Relaxed surfaces of RbCa5Nb6O19 (Pmc21)

Miller indices refer to the conventional cell with roughly a = 27.0 Å, b = 5.5 Å, c = 5.6 Å. A slab's termination, or an adsorbate's site, needn't be the most stable one. Unless it was free, the lattice is the bulk crystal's, which may come from another functional.

A (001) slab (20 Ca, 24 Nb, 76 O and 4 Rb atoms), relaxed in r2SCAN with the first 50 atoms held:
124
Lattice="5.4951 0 0 0 26.9632 0 0 0 27.0798" pbc="T T F"
Ca 1.418 0 11.729
O 3.642 3.945 11.839
O 3.642 23.018 11.839
Nb 4.126 1.977 11.993
Nb 4.118 5.975 11.994
Nb 4.118 20.988 11.994
Nb 4.126 24.986 11.993
O 4.553 0 12.11
O 4.533 7.801 12.056
Ca 1.327 8.292 12.137
Nb 4.101 10.223 12.1
O 3.916 11.973 12.102
Rb 1.376 13.482 12.103
O 3.916 14.99 12.102
Nb 4.101 16.74 12.1
Ca 1.327 18.671 12.137
O 4.533 19.162 12.056
Ca 1.335 4.004 12.247
Ca 1.335 22.96 12.247
O 2.47 1.625 13.115
O 2.442 6.197 13.058
O 2.442 20.766 13.058
O 2.47 25.338 13.115
O 2.768 9.581 13.506
O 0.02 9.936 13.466
O 0.02 17.027 13.466
O 2.768 17.382 13.506
O 5.268 5.475 13.574
O 5.268 21.488 13.574
O 5.212 2.298 13.657
O 5.212 24.665 13.657
Ca 4.077 0 14.507
O 1.853 3.945 14.617
O 1.853 23.018 14.617
Nb 1.37 1.977 14.771
Nb 1.378 5.975 14.772
O 0.962 7.801 14.834
O 0.962 19.162 14.834
Nb 1.378 20.988 14.772
Nb 1.37 24.986 14.771
O 0.942 0 14.888
Ca 4.168 8.292 14.915
Nb 1.394 10.223 14.878
O 1.579 11.973 14.88
Rb 4.119 13.482 14.88
O 1.579 14.99 14.88
Nb 1.394 16.74 14.878
Ca 4.168 18.671 14.915
Ca 4.16 4.004 15.025
Ca 4.16 22.96 15.025
O 2.681 9.493 8.113
O 2.681 17.471 8.113
O 5.228 2.105 8.237
O 5.228 24.858 8.237
Ca 4.283 0 8.968
O 1.9 3.964 9.104
O 1.9 22.999 9.104
Nb 1.301 2.044 9.229
Nb 1.301 24.919 9.229
O 1.136 0 9.305
Ca 4.207 8.318 9.382
Nb 1.597 10.188 9.402
O 1.718 11.949 9.38
O 1.718 15.015 9.38
Nb 1.597 16.775 9.402
Ca 4.207 18.645 9.382
Ca 4.188 3.84 9.471
O 1.009 7.686 9.53
Rb 4.154 13.482 9.45
O 1.009 19.277 9.53
Ca 4.188 23.123 9.471
Nb 1.633 5.942 9.645
Nb 1.633 21.021 9.645
O 3.544 6.156 9.817
O 3.544 20.807 9.817
O 3.1 1.661 10.241
O 3.1 25.302 10.241
O 5.395 9.952 10.543
O 5.395 17.011 10.543
O 0.213 5.293 10.805
O 2.724 9.54 10.82
O 2.724 17.423 10.82
O 0.213 21.67 10.805
O 0.372 2.224 10.935
O 0.372 24.739 10.935
O 3.094 6.076 15.659
O 3.094 20.888 15.659
O 3.081 1.62 15.832
O 3.081 25.343 15.832
O 5.259 10.196 16.006
O 5.259 16.767 16.006
O 0.268 5.385 16.238
O 0.268 21.579 16.238
O 0.298 2.239 16.495
O 2.467 9.558 16.484
O 2.467 17.405 16.484
O 0.298 24.724 16.495
O 4.529 7.819 17.153
O 4.529 19.144 17.153
Ca 1.259 0 17.432
O 3.73 3.905 17.403
O 3.73 23.059 17.403
Nb 3.907 1.951 17.512
Nb 4.111 10.241 17.496
Nb 4.111 16.723 17.496
Nb 3.907 25.012 17.512
Nb 4.082 6.05 17.583
Nb 4.082 20.913 17.583
O 4.496 0 17.674
O 3.744 11.956 17.701
Rb 1.338 13.482 17.701
O 3.744 15.007 17.701
Ca 1.351 4.246 17.952
Ca 1.351 22.718 17.952
Ca 0.969 7.958 18.282
Ca 0.969 19.006 18.282
O 2.474 6.227 18.449
O 2.474 20.736 18.449
O 2.391 1.776 18.514
O 2.391 25.187 18.514
O 5.355 5.798 18.87
O 5.119 9.711 18.922
O 5.119 17.252 18.922
O 5.355 21.165 18.87

A (311) slab (30 Ca, 36 Nb, 114 O and 6 Rb atoms), relaxed in r2SCAN with the first 80 atoms held:
186
Lattice="7.8144 0 0 3.7783 29.4005 0 0 0 28.5879" pbc="T T F"
O 6.941 1.577 12.116
O 5.084 5.253 12.148
Ca 3.121 15.149 12.184
Ca 6.962 15.122 12.245
O 1.12 5.579 12.29
O 8.378 19.848 12.276
Nb 1.094 1.195 12.438
Nb 5.006 1.197 12.433
O 9.089 11.049 12.382
O 3.026 0.62 12.507
O 4.511 25.825 12.501
O 4.893 10.932 12.65
O 6.876 22.222 12.635
Nb 8.827 21.748 12.845
O 9.198 26.449 12.753
O 1.43 2.97 12.935
O 8.401 17.101 12.947
Nb 4.914 21.745 12.85
O 2.96 21.294 13.082
Nb 5.022 12.59 13.226
Nb 8.958 12.602 13.199
O 5.235 17.77 13.22
O 6.987 12.871 13.298
O 9.211 23.649 13.43
O 4.758 2.737 13.472
O 3.08 13.174 13.492
Ca 7.057 27.95 13.579
Ca 10.909 27.928 13.629
Rb 3.108 8.829 13.705
Rb 7.011 8.828 13.708
O 5.294 14.946 13.881
O 6.876 25.204 13.93
O 7.03 4.463 13.965
Ca 3.192 19.049 13.969
Ca 7.045 19.027 14.02
O 4.697 23.404 13.992
O 9.099 29.37 14.003
O 3.123 4.811 14.055
Nb 1.158 5.056 14.211
Nb 5.094 5.068 14.184
O 0.673 0.625 14.305
O 2.991 16.496 14.341
O 8.622 14.713 14.418
Nb 4.914 25.371 14.427
Nb 8.827 25.373 14.421
O 5.333 20.676 14.503
O 5.225 6.725 14.762
Nb 4.958 16.521 14.84
Nb 8.87 16.523 14.835
O 8.461 21.286 14.788
O 5.145 27.357 14.797
O 10.774 25.51 14.914
O 1.029 6.608 15.03
O 8.934 12.081 15.116
Ca 3.207 2.515 15.212
O 9.095 18.563 15.234
Ca 6.736 22.867 15.228
Ca 7.048 2.489 15.274
O 5.084 12.407 15.257
O 6.89 16.862 15.308
Ca 10.58 22.842 15.286
O 8.378 27.085 15.422
O 3.077 0.019 15.699
O 1.22 3.696 15.731
Ca 3.097 13.564 15.828
Ca 7.071 13.591 15.767
O 5.07 4.021 15.873
O 4.514 18.291 15.859
O 5.225 9.491 15.965
Nb 4.92 29.04 16.016
Nb 8.822 29.038 16.021
O 8.461 24.268 16.084
O 10.755 28.463 16.09
O 8.843 9.375 16.233
O 3.012 20.665 16.218
O 5.333 24.892 16.336
Nb 4.963 20.19 16.428
Nb 8.864 20.188 16.434
O 5.38 1.413 16.518
O 4.537 15.544 16.53
O 8.923 15.341 8.173
O 5.123 15.447 8.274
Ca 3.149 16.461 8.791
Ca 7.056 16.502 8.761
O 5.225 12.434 8.891
O 4.816 21.481 8.905
O 8.839 12.424 9.096
O 10.72 23.641 9.275
O 5.197 28.303 9.343
Nb 4.832 23.232 9.423
O 4.314 18.412 9.459
Nb 5.094 14.047 9.585
Nb 8.966 14.105 9.618
O 8.998 19.109 9.629
Nb 8.816 23.336 9.635
O 6.88 23.043 9.67
O 3.124 14.313 9.789
O 5.191 25.243 9.859
O 7.016 14.625 9.999
Ca 3.151 20.328 10.029
Ca 7.334 0.074 10.093
Ca 3.058 0.387 10.11
Rb 3.142 10.748 10.143
O 3.139 5.926 10.306
O 7.118 5.884 10.25
Rb 7.008 10.625 10.266
Ca 7.058 20.573 10.286
O 8.588 25.18 10.294
O 10.749 26.952 10.403
O 1.228 1.571 10.529
Nb 5.219 6.431 10.54
O 9.344 16.413 10.534
Nb 1.293 6.523 10.598
Nb 4.929 26.995 10.648
O 6.86 18.009 10.701
O 9.143 21.766 10.673
O 4.43 2.172 10.856
O 5.188 8.156 10.864
O 1.262 8.255 10.887
Nb 8.849 27.002 10.941
O 8.95 28.994 10.903
O 4.765 16.198 10.997
Nb 4.976 18.03 11.177
Nb 8.938 18.1 11.219
O 4.568 22.977 11.304
O 6.85 27.103 11.279
O 5.017 13.586 11.554
O 5.162 20.167 11.623
O 8.976 13.921 11.698
Ca 6.632 24.488 11.673
Ca 10.668 24.572 11.668
Ca 3.218 3.929 11.777
Ca 7.126 3.976 11.772
O 2.957 18.474 11.76
O 4.44 28.628 11.921
Nb 5.107 11.13 16.701
Nb 8.972 11.083 16.745
O 6.918 19.726 16.664
O 3.153 11.198 16.889
O 9.216 16.436 16.903
O 5.357 22.133 16.887
O 7.031 11.443 17.026
O 0.79 1.105 17.065
Rb 3.208 7.128 17.05
Rb 7.042 7.046 17.2
Ca 7.024 26.341 17.232
Ca 10.914 26.397 17.235
O 8.586 21.863 17.496
O 3.17 3.039 17.565
O 7.103 3.375 17.585
Ca 7.118 17.453 17.581
O 10.788 23.649 17.569
O 5.192 27.766 17.561
O 9.198 13.023 17.67
Nb 1.259 3.695 17.825
O 7.097 14.981 17.808
O 8.483 28.333 17.816
Nb 5.124 3.642 17.867
O 4.96 13.105 17.894
Ca 3.332 17.663 17.896
Nb 8.756 23.892 18.005
Nb 9.087 14.844 18.084
O 9.379 19.263 18.058
O 1.365 5.421 18.177
Nb 4.881 23.838 18.172
Nb 5.003 14.967 18.268
O 4.655 19.805 18.276
O 5.004 5.306 18.445
O 6.899 23.828 18.496
O 9.037 25.707 18.522
Ca 2.904 21.254 18.653
Ca 6.576 21.358 18.715
O 3.061 15.233 18.764
O 5.354 16.767 18.82
O 4.588 25.517 18.967
Ca 7.259 1.372 19.058
O 5.212 2.429 19.309
O 1.231 2.727 19.43
O 10.769 27.661 19.433
Ca 3.161 1.462 19.471
O 4.684 22.496 19.451
Nb 5.008 27.585 19.464
O 6.873 27.012 19.637
Nb 8.783 27.694 19.57
O 5.139 29.309 19.974
O 8.489 29.198 20.464
